Relaxed structures from a DFT study of an N vacancy near the interface of pseudomorphic Al0.25Ga0.75N on GaN(0001)

They can include metastable forms and reference structures, such as a clean host or a free molecule. Learned potentials proposed many of the starting structures, and made any amorphous part.

A periodic cell (Al20Ga140N159, charge +3), relaxed in HSE06:
319
Lattice="12.7344 0 0 0 11.0283 0 0 0 25.7721" pbc="T T T"
N 0 1.84 0.722
N 3.182 1.839 0.679
N 6.365 1.84 0.722
N 9.55 1.838 0.676
N 1.59 4.594 0.723
N 4.775 4.594 0.722
N 7.955 4.594 0.72
N 11.144 4.594 0.72
N 0 7.353 0.676
N 3.183 7.355 0.725
N 6.365 7.353 0.676
N 9.55 7.355 0.717
N 1.593 10.11 0.722
N 4.772 10.11 0.722
N 7.959 10.109 0.72
N 11.14 10.109 0.72
Ga 7.962 0.923 1.347
Ga 11.137 0.923 1.347
Ga 9.55 3.671 1.345
Ga 1.585 6.436 1.348
Ga 4.78 6.436 1.348
Ga 7.953 6.437 1.344
Ga 11.146 6.437 1.344
Ga -0.001 9.185 1.347
Ga 6.366 9.185 1.347
Ga 1.596 0.923 1.351
Ga 4.769 0.923 1.351
Ga -0.001 3.676 1.361
Ga 3.182 3.67 1.351
Ga 6.366 3.676 1.361
Ga 3.182 9.192 1.363
Ga 9.55 9.19 1.357
N 1.594 0.922 3.306
N 4.771 0.922 3.306
N 7.958 0.921 3.301
N 11.141 0.921 3.301
N 0 3.676 3.312
N 3.182 3.673 3.307
N 6.364 3.676 3.312
N 9.549 3.675 3.298
N 1.589 6.433 3.303
N 4.776 6.433 3.302
N 7.956 6.435 3.298
N 11.143 6.435 3.298
N 0 9.19 3.302
N 3.182 9.193 3.313
N 6.364 9.19 3.302
N 9.549 9.191 3.305
Ga 0 1.837 3.936
Ga 3.182 1.839 3.943
Ga 6.365 1.837 3.936
Ga 9.55 1.84 3.932
Ga 1.593 4.595 3.936
Ga 4.772 4.595 3.936
Ga 7.96 4.597 3.928
Ga 11.14 4.597 3.928
Ga 3.182 7.351 3.929
Ga 6.367 7.352 3.932
Ga 9.55 7.352 3.929
Ga 12.732 7.352 3.932
Ga 1.589 10.112 3.936
Ga 4.776 10.112 3.936
Ga 7.958 10.11 3.929
Ga 11.141 10.11 3.929
N 0.002 1.836 5.9
N 3.182 1.839 5.91
N 6.363 1.836 5.9
N 9.55 1.84 5.889
N 1.595 4.594 5.901
N 4.77 4.594 5.901
N 7.959 4.596 5.888
N 11.14 4.596 5.888
N 3.183 7.353 5.889
N 6.367 7.352 5.89
N 9.55 7.352 5.888
N 12.732 7.352 5.89
N 1.59 10.114 5.901
N 4.775 10.114 5.901
N 7.959 10.109 5.887
N 11.14 10.109 5.887
Ga 1.592 0.921 6.528
Ga 4.773 0.921 6.528
Ga 7.961 0.917 6.509
Ga 11.138 0.917 6.51
Ga 3.182 3.675 6.528
Ga 6.37 3.679 6.51
Ga 9.55 3.677 6.511
Ga 12.729 3.679 6.51
Ga 1.59 6.437 6.51
Ga 4.775 6.437 6.51
Ga 7.96 6.434 6.512
Ga 11.139 6.434 6.512
Ga 3.182 9.188 6.51
Ga 6.371 9.19 6.51
Ga 9.55 9.189 6.512
Ga 12.728 9.19 6.51
N 1.597 0.923 8.519
N 4.768 0.923 8.519
N 7.961 0.917 8.473
N 11.138 0.917 8.473
N 3.182 3.67 8.519
N 6.372 3.68 8.476
N 9.55 3.676 8.475
N 12.727 3.68 8.476
N 1.589 6.439 8.475
N 4.775 6.439 8.475
N 7.96 6.434 8.476
N 11.139 6.433 8.475
N 3.182 9.186 8.477
N 6.371 9.19 8.474
N 9.549 9.19 8.479
N 12.727 9.19 8.474
Ga 3.183 1.839 9.123
Ga 6.385 1.845 9.084
Ga 9.55 1.84 9.092
Ga 12.715 1.845 9.084
Ga 1.575 4.607 9.085
Ga 4.79 4.607 9.084
Ga 7.965 4.6 9.097
Ga 11.134 4.6 9.097
Ga 3.182 7.348 9.097
Ga 6.373 7.352 9.092
Ga 9.55 7.352 9.098
Ga 12.727 7.352 9.092
Ga 1.586 10.091 9.084
Ga 4.779 10.091 9.084
Ga 7.961 10.109 9.097
Ga 11.139 10.109 9.097
N 6.394 1.847 11.054
N 9.55 1.843 11.059
N 12.705 1.847 11.054
N 1.569 4.617 11.055
N 4.796 4.617 11.055
N 7.964 4.598 11.066
N 11.136 4.598 11.066
N 3.183 7.347 11.069
N 6.376 7.351 11.06
N 9.55 7.351 11.066
N 12.724 7.351 11.06
N 1.581 10.08 11.055
N 4.784 10.08 11.055
N 7.958 10.113 11.067
N 11.141 10.113 11.067
N 3.183 1.839 11.267
Ga 1.496 0.865 11.623
Ga 4.869 0.865 11.623
Ga 3.183 3.786 11.623
Ga 7.979 0.917 11.689
Ga 11.12 0.918 11.689
Ga 6.38 3.684 11.677
Ga 9.55 3.677 11.69
Ga 12.72 3.684 11.678
Ga 7.964 6.432 11.691
Ga 11.135 6.432 11.691
Ga 1.578 6.454 11.689
Ga 4.787 6.454 11.689
Ga 3.182 9.181 11.677
Ga 6.386 9.174 11.689
Ga 9.55 9.186 11.679
Ga 12.713 9.174 11.689
Al 3.183 1.839 13.481
N 1.594 0.921 13.639
N 4.772 0.92 13.639
N 0.001 3.676 13.642
N 3.182 3.674 13.64
N 6.364 3.676 13.641
N 3.182 9.194 13.642
N 9.549 9.19 13.639
N 7.989 0.938 13.663
N 11.111 0.938 13.664
N 9.549 3.644 13.662
N 7.93 6.448 13.661
N 11.169 6.448 13.661
N 1.56 6.453 13.665
N 4.804 6.454 13.665
N 6.368 9.156 13.664
N 12.731 9.156 13.664
Ga 6.374 1.844 14.247
Al 9.55 1.845 14.246
Ga 12.726 1.844 14.247
Ga 1.581 4.599 14.248
Ga 4.783 4.6 14.248
Al 6.375 7.35 14.246
Al 12.724 7.35 14.246
Ga 1.588 10.101 14.247
Ga 4.777 10.1 14.248
Ga 7.962 4.598 14.27
Ga 11.137 4.598 14.27
Ga 3.182 7.352 14.265
Ga 9.55 7.353 14.27
Ga 7.964 10.108 14.264
Ga 11.135 10.108 14.264
N 9.549 1.854 16.149
N 6.38 7.345 16.149
N 12.719 7.346 16.149
N 6.367 1.879 16.223
N 12.73 1.88 16.224
N 1.553 4.583 16.224
N 4.809 4.582 16.224
N 7.922 4.572 16.234
N 11.177 4.572 16.234
N 3.183 7.394 16.236
N 9.55 7.385 16.233
N 1.62 10.084 16.224
N 4.745 10.083 16.224
N 7.989 10.097 16.233
N 11.109 10.097 16.233
Ga 8.018 0.919 16.847
Ga 11.079 0.918 16.848
Ga 9.549 3.68 16.848
Ga 7.966 6.427 16.848
Ga 11.133 6.427 16.847
Ga 1.558 6.492 16.849
Ga 4.806 6.491 16.849
Ga 6.413 9.139 16.848
Ga 12.686 9.139 16.848
Al 9.549 9.181 16.84
Al 6.377 3.684 16.856
Al 12.721 3.684 16.856
Al 3.183 9.187 16.856
Ga 1.258 0.727 16.977
Ga 5.107 0.726 16.978
Ga 3.181 4.061 16.979
N 6.366 3.677 18.735
N 12.733 3.677 18.735
N 3.182 9.188 18.735
N 9.549 9.194 18.727
N 1.619 0.935 18.801
N 4.746 0.934 18.801
N 7.987 0.941 18.794
N 11.111 0.941 18.794
N 3.182 3.644 18.801
N 9.549 3.639 18.797
N 1.558 6.449 18.795
N 4.807 6.449 18.795
N 7.925 6.453 18.797
N 11.173 6.453 18.797
N 0.001 9.155 18.794
N 6.363 9.155 18.794
Al 3.182 1.838 19.411
Al 9.549 1.845 19.423
Ga 7.962 4.599 19.425
Ga 11.137 4.599 19.425
Al 12.725 7.35 19.423
Ga 3.183 7.351 19.43
Al 6.374 7.35 19.423
Ga 9.55 7.363 19.421
Ga 7.971 10.104 19.425
Ga 11.128 10.104 19.425
Ga 6.397 1.87 19.455
Ga 12.701 1.871 19.454
Ga 1.546 4.605 19.455
Ga 4.818 4.605 19.455
Ga 1.601 10.067 19.455
Ga 4.764 10.067 19.455
N 3.182 1.839 21.279
N 9.55 1.838 21.298
N 0.001 7.353 21.298
N 6.364 7.353 21.298
N -0.001 1.876 21.377
N 6.365 1.877 21.377
N 1.558 4.577 21.378
N 4.806 4.577 21.378
N 7.925 4.576 21.367
N 11.174 4.577 21.367
N 3.182 7.39 21.369
N 9.55 7.39 21.365
N 1.624 10.091 21.377
N 4.741 10.091 21.378
N 7.989 10.092 21.366
N 11.11 10.092 21.366
Ga 1.6 0.925 21.996
Ga 4.765 0.925 21.996
Ga 7.971 0.921 21.996
Ga 11.128 0.92 21.996
Ga 3.182 3.666 21.997
Al 6.372 3.68 22
Ga 9.55 3.668 21.991
Al 12.727 3.68 22
Ga 1.581 6.444 21.999
Ga 4.784 6.444 21.999
Ga 7.952 6.439 21.989
Ga 11.147 6.439 21.989
Al 3.182 9.186 22.001
Ga 6.373 9.179 21.997
Al 9.55 9.189 21.987
Ga 12.726 9.179 21.996
N 1.627 0.94 23.933
N 4.738 0.94 23.933
N 7.992 0.94 23.936
N 11.107 0.939 23.935
N 3.182 3.635 23.934
N 9.549 3.637 23.933
N -0.001 3.677 23.877
N 6.366 3.677 23.877
N 1.557 6.453 23.937
N 4.808 6.453 23.937
N 7.923 6.454 23.932
N 11.176 6.454 23.932
N -0.001 9.152 23.936
N 3.182 9.19 23.877
N 6.365 9.152 23.936
N 9.549 9.192 23.869
Ga 7.954 4.594 24.549
Ga 11.145 4.594 24.549
Ga 9.55 7.359 24.545
Ga 7.964 10.107 24.549
Ga 11.135 10.106 24.549
Al 3.182 1.838 24.561
Ga 6.366 1.844 24.551
Al 9.55 1.84 24.557
Ga 12.733 1.844 24.551
Ga 1.586 4.592 24.552
Ga 4.779 4.593 24.552
Ga 3.182 7.358 24.555
Al 6.367 7.352 24.558
Al 12.732 7.352 24.557
Ga 1.595 10.107 24.552
Ga 4.77 10.107 24.552

A periodic cell (Al20Ga140N159, charge +2, net moment 1 μB), relaxed in HSE06:
319
Lattice="12.7344 0 0 0 11.0283 0 0 0 25.7721" pbc="T T T"
N 0 1.841 0.717
N 3.183 1.839 0.674
N 6.366 1.841 0.717
N 9.55 1.839 0.672
N 1.59 4.595 0.717
N 4.776 4.595 0.717
N 7.956 4.595 0.716
N 11.144 4.595 0.716
N 0 7.353 0.672
N 3.183 7.356 0.718
N 6.366 7.353 0.672
N 9.55 7.355 0.714
N 1.593 10.11 0.717
N 4.773 10.11 0.717
N 7.96 10.109 0.716
N 11.14 10.109 0.716
Ga 1.596 0.923 1.344
Ga 4.77 0.923 1.344
Ga 7.963 0.923 1.342
Ga 11.137 0.923 1.342
Ga 3.183 3.671 1.344
Ga 9.55 3.672 1.341
Ga 1.586 6.437 1.343
Ga 4.78 6.437 1.343
Ga 7.954 6.437 1.34
Ga 11.146 6.437 1.34
Ga -0.001 9.186 1.342
Ga 6.367 9.186 1.342
Ga -0.001 3.677 1.355
Ga 6.367 3.677 1.355
Ga 3.183 9.192 1.356
Ga 9.55 9.191 1.353
N 1.593 0.921 3.3
N 4.772 0.921 3.3
N 7.959 0.921 3.297
N 11.141 0.921 3.297
N 0 3.677 3.307
N 3.183 3.674 3.3
N 6.366 3.677 3.307
N 9.55 3.675 3.296
N 1.589 6.434 3.298
N 4.776 6.434 3.298
N 7.957 6.435 3.295
N 11.143 6.435 3.295
N 0 9.19 3.297
N 3.183 9.192 3.307
N 6.366 9.19 3.297
N 9.55 9.191 3.303
Ga -0.001 1.838 3.932
Ga 3.183 1.839 3.937
Ga 6.366 1.838 3.932
Ga 9.55 1.84 3.932
Ga 1.592 4.596 3.932
Ga 4.774 4.596 3.932
Ga 7.96 4.597 3.928
Ga 11.14 4.597 3.928
Ga -0.001 7.353 3.932
Ga 3.183 7.352 3.929
Ga 6.367 7.353 3.932
Ga 9.55 7.352 3.929
Ga 1.59 10.111 3.932
Ga 4.776 10.111 3.932
Ga 7.958 10.111 3.928
Ga 11.142 10.111 3.928
N 0.001 1.838 5.893
N 3.183 1.839 5.898
N 6.365 1.838 5.893
N 9.55 1.84 5.889
N 1.593 4.596 5.893
N 4.773 4.596 5.893
N 7.959 4.597 5.887
N 11.141 4.597 5.887
N -0.001 7.353 5.889
N 3.183 7.353 5.888
N 6.367 7.353 5.889
N 9.55 7.353 5.887
N 1.59 10.112 5.894
N 4.776 10.112 5.894
N 7.959 10.11 5.887
N 11.142 10.11 5.887
Ga 1.591 0.92 6.522
Ga 4.775 0.92 6.522
Ga 7.96 0.918 6.514
Ga 11.14 0.918 6.514
Ga 3.183 3.677 6.522
Ga 6.369 3.678 6.513
Ga 9.55 3.678 6.515
Ga 12.731 3.678 6.513
Ga 1.591 6.436 6.514
Ga 4.775 6.436 6.514
Ga 7.96 6.434 6.515
Ga 11.14 6.434 6.515
Ga 3.183 9.19 6.514
Ga 6.369 9.191 6.514
Ga 9.55 9.19 6.515
Ga 12.731 9.191 6.514
N 1.593 0.921 8.495
N 4.773 0.921 8.495
N 7.96 0.918 8.476
N 11.14 0.918 8.476
N 3.183 3.675 8.495
N 6.369 3.679 8.479
N 9.55 3.677 8.477
N 12.731 3.679 8.479
N 1.59 6.437 8.477
N 4.775 6.437 8.477
N 7.96 6.434 8.477
N 11.14 6.434 8.477
N 3.183 9.189 8.479
N 6.369 9.19 8.476
N 9.55 9.191 8.48
N 12.731 9.19 8.476
Ga 3.183 1.839 9.11
Ga 6.376 1.841 9.094
Ga 9.55 1.84 9.099
Ga 12.724 1.841 9.094
Ga 1.584 4.602 9.094
Ga 4.782 4.602 9.094
Ga 7.963 4.599 9.102
Ga 11.137 4.599 9.102
Ga 3.183 7.35 9.102
Ga 6.37 7.353 9.099
Ga 9.55 7.352 9.104
Ga 12.73 7.353 9.099
Ga 1.588 10.101 9.094
Ga 4.778 10.101 9.094
Ga 7.96 10.11 9.103
Ga 11.141 10.11 9.103
N 3.183 1.839 11.13
N 6.38 1.841 11.064
N 9.55 1.841 11.063
N 12.721 1.841 11.064
N 1.583 4.606 11.064
N 4.783 4.606 11.064
N 7.963 4.598 11.069
N 11.138 4.598 11.069
N 3.183 7.349 11.07
N 6.371 7.352 11.063
N 9.55 7.351 11.069
N 12.73 7.352 11.063
N 1.586 10.098 11.064
N 4.78 10.098 11.064
N 7.957 10.112 11.069
N 11.143 10.112 11.069
Ga 1.551 0.897 11.646
Ga 4.815 0.897 11.645
Ga 3.183 3.723 11.646
Ga 7.97 0.919 11.695
Ga 11.13 0.918 11.695
Ga 6.375 3.682 11.681
Ga 9.55 3.676 11.697
Ga 12.725 3.681 11.681
Ga 1.584 6.445 11.694
Ga 4.782 6.445 11.694
Ga 7.961 6.435 11.697
Ga 11.14 6.435 11.697
Ga 3.183 9.185 11.681
Ga 6.377 9.182 11.695
Ga 9.55 9.188 11.686
Ga 12.723 9.182 11.695
N 0 3.677 13.642
N 6.366 3.677 13.642
N 3.183 9.192 13.642
N 9.55 9.191 13.642
N 1.603 0.927 13.658
N 4.763 0.927 13.658
N 7.988 0.938 13.666
N 11.112 0.937 13.666
N 9.55 3.643 13.665
N 3.183 3.663 13.658
N 1.561 6.452 13.667
N 4.804 6.452 13.667
N 7.929 6.451 13.665
N 11.171 6.451 13.665
N -0.001 9.157 13.667
N 6.367 9.157 13.667
Al 3.183 1.839 13.828
Ga 6.381 1.848 14.264
Al 9.55 1.842 14.258
Ga 12.719 1.848 14.264
Ga 1.576 4.603 14.265
Ga 4.79 4.603 14.265
Ga 7.963 4.599 14.276
Ga 11.138 4.599 14.276
Ga 3.183 7.352 14.274
Al 6.372 7.352 14.258
Ga 9.55 7.354 14.277
Al 12.729 7.352 14.258
Ga 1.59 10.094 14.265
Ga 4.776 10.094 14.265
Ga 7.963 10.108 14.274
Ga 11.137 10.108 14.274
N 9.55 1.845 16.158
N 0.007 1.877 16.23
N 6.359 1.877 16.23
N 1.562 4.572 16.231
N 4.803 4.573 16.231
N 7.923 4.575 16.237
N 11.177 4.575 16.237
N 3.183 7.393 16.238
N 6.368 7.35 16.158
N 9.55 7.386 16.237
N 12.732 7.35 16.158
N 1.627 10.097 16.231
N 4.739 10.097 16.231
N 7.988 10.095 16.237
N 11.112 10.094 16.237
Ga 9.55 3.675 16.848
Ga 7.958 6.434 16.847
Ga 11.142 6.434 16.847
Al 9.55 9.185 16.842
Ga 1.439 0.833 16.919
Ga 4.927 0.832 16.919
Ga 7.992 0.917 16.85
Ga 11.108 0.917 16.85
Al 6.374 3.682 16.852
Al 12.726 3.682 16.852
Ga 3.183 3.852 16.919
Ga 1.576 6.465 16.851
Ga 4.79 6.465 16.851
Al 3.183 9.188 16.852
Ga 6.391 9.164 16.85
Ga 12.709 9.164 16.85
N 0 3.677 18.733
N 6.366 3.677 18.733
N 3.183 9.19 18.734
N 9.55 9.193 18.73
N 1.622 0.937 18.807
N 4.744 0.937 18.807
N 7.989 0.94 18.798
N 11.111 0.94 18.798
N 3.183 3.641 18.807
N 9.55 3.64 18.799
N 1.559 6.45 18.799
N 4.807 6.45 18.799
N 7.926 6.453 18.798
N 11.175 6.454 18.798
N 0.002 9.155 18.798
N 6.364 9.155 18.798
Al 3.183 1.839 19.416
Al 9.55 1.843 19.416
Ga 6.387 1.861 19.436
Ga 12.714 1.861 19.436
Ga 1.562 4.601 19.437
Ga 4.804 4.601 19.437
Ga 7.958 4.597 19.419
Ga 11.142 4.597 19.419
Ga 3.183 7.355 19.423
Al 6.372 7.352 19.417
Ga 9.55 7.363 19.416
Al 12.729 7.352 19.417
Ga 1.599 10.082 19.437
Ga 4.767 10.082 19.437
Ga 7.969 10.105 19.42
Ga 11.132 10.105 19.42
N 3.183 1.839 21.289
N 9.55 1.838 21.297
N 0.001 7.353 21.297
N 6.365 7.353 21.297
N 0 1.876 21.372
N 6.366 1.876 21.372
N 1.559 4.577 21.372
N 4.807 4.577 21.372
N 7.926 4.577 21.366
N 11.175 4.577 21.366
N 3.183 7.39 21.367
N 9.55 7.39 21.365
N 1.624 10.092 21.372
N 4.742 10.092 21.372
N 7.99 10.092 21.366
N 11.11 10.092 21.366
Ga 1.599 0.925 21.988
Ga 4.766 0.925 21.988
Ga 7.97 0.922 21.986
Ga 11.131 0.922 21.986
Ga 3.183 3.667 21.988
Al 6.37 3.679 21.989
Ga 9.55 3.668 21.983
Al 12.73 3.679 21.989
Ga 1.582 6.442 21.988
Ga 4.784 6.442 21.988
Ga 7.952 6.439 21.982
Ga 11.149 6.439 21.982
Al 3.183 9.189 21.99
Ga 6.37 9.18 21.986
Al 9.55 9.19 21.981
Ga 12.73 9.18 21.986
N 1.626 0.94 23.931
N 4.74 0.94 23.931
N 7.992 0.94 23.931
N 11.108 0.94 23.931
N 3.183 3.636 23.931
N 9.55 3.638 23.93
N -0.001 3.677 23.871
N 6.366 3.677 23.871
N 1.557 6.454 23.933
N 4.809 6.454 23.933
N 7.924 6.454 23.929
N 11.177 6.454 23.929
N -0.001 9.152 23.931
N 3.183 9.191 23.872
N 6.366 9.152 23.931
N 9.55 9.192 23.867
Ga -0.001 1.844 24.543
Ga 6.367 1.844 24.543
Al 9.55 1.84 24.55
Ga 1.586 4.593 24.543
Ga 4.78 4.593 24.543
Ga 7.955 4.594 24.541
Ga 11.146 4.594 24.541
Ga 3.183 7.358 24.545
Al 6.367 7.353 24.55
Ga 9.55 7.359 24.539
Ga 1.595 10.107 24.543
Ga 4.771 10.107 24.543
Ga 7.964 10.107 24.541
Ga 11.136 10.107 24.541
Al 3.183 1.839 24.553
Al 12.733 7.353 24.55

A periodic cell (Al20Ga140N159, charge +1), relaxed in HSE06:
319
Lattice="12.7344 0 0 0 11.0283 0 0 0 25.7721" pbc="T T T"
N 3.182 1.838 0.67
N 6.365 1.84 0.713
N 9.549 1.837 0.668
N 12.732 1.84 0.713
N 1.588 4.593 0.713
N 4.775 4.593 0.713
N 7.955 4.593 0.712
N 11.142 4.593 0.712
N 3.182 7.354 0.713
N 6.365 7.352 0.668
N 9.549 7.354 0.712
N 12.732 7.352 0.668
N 1.592 10.108 0.713
N 4.771 10.108 0.713
N 7.959 10.108 0.712
N 11.139 10.108 0.712
Ga 1.594 0.921 1.338
Ga 4.768 0.921 1.338
Ga 7.962 0.921 1.337
Ga 11.135 0.921 1.337
Ga 3.181 3.67 1.338
Ga 9.549 3.67 1.337
Ga 1.585 6.436 1.337
Ga 4.778 6.436 1.337
Ga 7.952 6.436 1.336
Ga 11.145 6.436 1.336
Ga 6.365 9.184 1.337
Ga 9.549 9.19 1.349
Ga 12.732 9.184 1.337
Ga 6.365 3.676 1.351
Ga 12.732 3.676 1.351
Ga 3.181 9.19 1.351
N 1.591 0.92 3.296
N 4.771 0.92 3.296
N 7.958 0.92 3.294
N 11.139 0.92 3.294
N 3.181 3.673 3.296
N 6.365 3.676 3.303
N 9.548 3.674 3.294
N 12.732 3.676 3.303
N 1.588 6.434 3.295
N 4.775 6.434 3.295
N 7.955 6.434 3.294
N 11.142 6.434 3.294
N 3.181 9.19 3.303
N 6.365 9.188 3.295
N 9.548 9.19 3.302
N 12.732 9.188 3.295
Ga 3.181 1.838 3.934
Ga 6.365 1.837 3.93
Ga 9.549 1.838 3.932
Ga 12.732 1.837 3.93
Ga 1.591 4.595 3.93
Ga 4.772 4.595 3.93
Ga 7.958 4.595 3.929
Ga 11.139 4.595 3.929
Ga 3.181 7.351 3.929
Ga 6.365 7.352 3.932
Ga 9.549 7.351 3.929
Ga 12.732 7.352 3.932
Ga 1.589 10.109 3.93
Ga 4.774 10.109 3.93
Ga 7.956 10.109 3.929
Ga 11.141 10.109 3.929
N 3.181 1.838 5.893
N 6.365 1.837 5.889
N 9.549 1.838 5.889
N 12.732 1.837 5.889
N 1.59 4.595 5.89
N 4.773 4.595 5.89
N 7.957 4.595 5.888
N 11.14 4.595 5.888
N 3.181 7.351 5.888
N 6.365 7.352 5.889
N 9.549 7.352 5.887
N 12.732 7.352 5.889
N 1.589 10.109 5.89
N 4.774 10.109 5.89
N 7.957 10.109 5.888
N 11.14 10.109 5.888
Ga 1.589 0.918 6.521
Ga 4.774 0.918 6.521
Ga 7.957 0.918 6.519
Ga 11.14 0.918 6.519
Ga 3.181 3.676 6.521
Ga 6.366 3.676 6.519
Ga 9.549 3.676 6.519
Ga 12.731 3.676 6.519
Ga 1.589 6.433 6.519
Ga 4.773 6.433 6.519
Ga 7.957 6.433 6.519
Ga 11.139 6.433 6.519
Ga 3.181 9.189 6.519
Ga 6.366 9.19 6.519
Ga 9.549 9.19 6.519
Ga 12.731 9.19 6.519
N 1.589 0.919 8.484
N 4.773 0.919 8.484
N 7.957 0.918 8.479
N 11.14 0.918 8.479
N 3.181 3.676 8.484
N 6.366 3.676 8.482
N 9.548 3.676 8.479
N 12.731 3.676 8.482
N 1.589 6.433 8.479
N 4.773 6.433 8.479
N 7.957 6.433 8.479
N 11.14 6.433 8.479
N 3.181 9.189 8.482
N 6.366 9.19 8.479
N 9.548 9.19 8.481
N 12.731 9.19 8.479
Ga 3.181 1.838 9.106
Ga 6.368 1.837 9.107
Ga 9.549 1.838 9.107
Ga 12.729 1.837 9.107
Ga 1.588 4.597 9.106
Ga 4.775 4.597 9.106
Ga 7.959 4.596 9.11
Ga 11.138 4.596 9.11
Ga 3.181 7.349 9.109
Ga 6.366 7.352 9.107
Ga 9.549 7.351 9.11
Ga 12.731 7.352 9.107
Ga 1.587 10.106 9.107
Ga 4.775 10.106 9.107
Ga 7.957 10.109 9.11
Ga 11.14 10.109 9.11
N 3.181 1.838 11.082
N 6.368 1.836 11.072
N 9.549 1.838 11.067
N 12.729 1.836 11.072
N 1.589 4.598 11.072
N 4.773 4.598 11.072
N 7.96 4.597 11.071
N 11.137 4.597 11.072
N 3.181 7.348 11.072
N 9.549 7.349 11.072
N 6.366 7.352 11.067
N 12.732 7.352 11.067
N 1.586 10.107 11.072
N 4.776 10.107 11.072
N 7.955 10.111 11.073
N 11.143 10.11 11.073
Ga 1.579 0.913 11.681
Ga 4.783 0.913 11.681
Ga 7.962 0.919 11.704
Ga 11.134 0.918 11.704
Ga 3.181 3.687 11.681
Ga 6.369 3.678 11.691
Ga 9.548 3.674 11.704
Ga 12.728 3.678 11.691
Ga 1.586 6.437 11.703
Ga 4.777 6.437 11.703
Ga 7.956 6.434 11.705
Ga 11.141 6.434 11.705
Ga 3.181 9.187 11.69
Ga 6.369 9.185 11.704
Ga 9.548 9.189 11.693
Ga 12.728 9.185 11.704
N 6.365 3.676 13.644
N 12.732 3.676 13.644
N 3.181 9.189 13.644
N 9.548 9.191 13.645
N 1.617 0.934 13.675
N 4.746 0.934 13.675
N 7.985 0.937 13.671
N 11.112 0.936 13.671
N 3.181 3.644 13.675
N 9.548 3.641 13.669
N 1.56 6.448 13.67
N 4.802 6.448 13.67
N 7.926 6.451 13.669
N 11.171 6.451 13.669
N 0 9.156 13.671
N 6.363 9.157 13.671
Al 3.181 1.838 14.097
Ga 6.374 1.846 14.28
Al 9.548 1.839 14.269
Ga 12.723 1.846 14.28
Ga 1.578 4.597 14.28
Ga 4.785 4.598 14.28
Ga 7.958 4.597 14.282
Ga 11.138 4.597 14.282
Ga 3.181 7.351 14.282
Al 6.366 7.351 14.269
Ga 9.548 7.354 14.283
Al 12.731 7.351 14.269
Ga 1.592 10.097 14.28
Ga 4.771 10.098 14.28
Ga 7.96 10.107 14.283
Ga 11.137 10.107 14.283
N 9.548 1.838 16.166
N 0.02 1.874 16.238
N 6.343 1.873 16.238
N 1.571 4.556 16.238
N 4.792 4.557 16.238
N 7.922 4.576 16.24
N 11.175 4.576 16.24
N 0.006 7.351 16.166
N 3.181 7.389 16.24
N 6.357 7.352 16.166
N 9.549 7.386 16.24
N 1.633 10.111 16.238
N 4.73 10.111 16.238
N 7.984 10.092 16.24
N 11.113 10.091 16.24
Ga 7.966 0.918 16.849
Ga 11.132 0.918 16.849
Al 6.366 3.677 16.847
Ga 9.548 3.67 16.848
Al 12.731 3.677 16.847
Ga 7.949 6.438 16.847
Ga 11.147 6.438 16.847
Al 3.181 9.19 16.847
Ga 6.368 9.183 16.849
Al 9.549 9.188 16.843
Ga 12.729 9.182 16.849
Ga 1.595 0.922 16.863
Ga 4.768 0.922 16.863
Ga 3.181 3.666 16.862
Ga 1.587 6.438 16.85
Ga 4.776 6.438 16.85
N 6.365 3.676 18.732
N 12.732 3.676 18.733
N 3.181 9.188 18.733
N 9.548 9.191 18.732
N 1.629 0.941 18.799
N 4.734 0.941 18.799
N 7.987 0.939 18.799
N 11.111 0.938 18.799
N 3.181 3.63 18.799
N 9.548 3.639 18.8
N 1.559 6.448 18.8
N 4.804 6.448 18.8
N 7.924 6.452 18.8
N 11.174 6.453 18.8
N 0.001 9.154 18.8
N 6.362 9.154 18.8
Al 3.182 1.837 19.421
Al 9.549 1.839 19.409
Ga 6.371 1.851 19.415
Ga 12.726 1.851 19.416
Ga 1.575 4.592 19.416
Ga 4.787 4.592 19.416
Ga 7.953 4.593 19.412
Ga 11.145 4.594 19.412
Ga 3.182 7.356 19.415
Al 6.366 7.351 19.409
Ga 9.549 7.361 19.411
Al 12.732 7.351 19.409
Ga 1.598 10.097 19.416
Ga 4.765 10.097 19.416
Ga 7.964 10.104 19.413
Ga 11.133 10.104 19.413
N 3.182 1.837 21.299
N 9.549 1.837 21.294
N -0.001 7.352 21.295
N 6.364 7.352 21.295
N -0.001 1.874 21.364
N 6.364 1.874 21.364
N 1.559 4.575 21.365
N 4.804 4.575 21.365
N 7.924 4.576 21.365
N 11.173 4.576 21.365
N 3.182 7.389 21.365
N 9.549 7.389 21.364
N 1.622 10.092 21.364
N 4.74 10.092 21.364
N 7.989 10.09 21.364
N 11.109 10.09 21.364
Ga 1.597 0.923 21.979
Ga 4.766 0.923 21.979
Ga 7.966 0.922 21.975
Ga 11.132 0.922 21.975
Ga 3.181 3.667 21.979
Al 6.365 3.676 21.976
Ga 9.549 3.667 21.974
Al 12.731 3.676 21.976
Ga 1.582 6.438 21.976
Ga 4.781 6.438 21.976
Ga 7.949 6.438 21.974
Ga 11.148 6.438 21.974
Al 3.181 9.19 21.977
Ga 6.366 9.18 21.975
Al 9.549 9.189 21.974
Ga 12.731 9.18 21.975
N 1.624 0.938 23.929
N 4.739 0.938 23.929
N 7.991 0.939 23.927
N 11.106 0.939 23.927
N 3.181 3.636 23.929
N 9.549 3.636 23.927
N 6.364 3.675 23.865
N 12.732 3.675 23.865
N 1.556 6.452 23.928
N 4.807 6.452 23.928
N 7.922 6.452 23.927
N 11.175 6.453 23.927
N 3.181 9.19 23.866
N 6.364 9.15 23.927
N 9.548 9.19 23.864
N 12.732 9.15 23.927
Al 3.182 1.837 24.545
Ga 6.366 1.843 24.535
Al 9.549 1.838 24.542
Ga 12.732 1.843 24.535
Ga 1.585 4.592 24.535
Ga 4.778 4.592 24.535
Ga 7.953 4.592 24.533
Ga 11.145 4.592 24.533
Ga 3.182 7.357 24.535
Al 6.365 7.352 24.542
Ga 9.549 7.357 24.533
Al 12.732 7.352 24.542
Ga 1.594 10.106 24.535
Ga 4.769 10.106 24.535
Ga 7.962 10.106 24.533
Ga 11.136 10.106 24.533
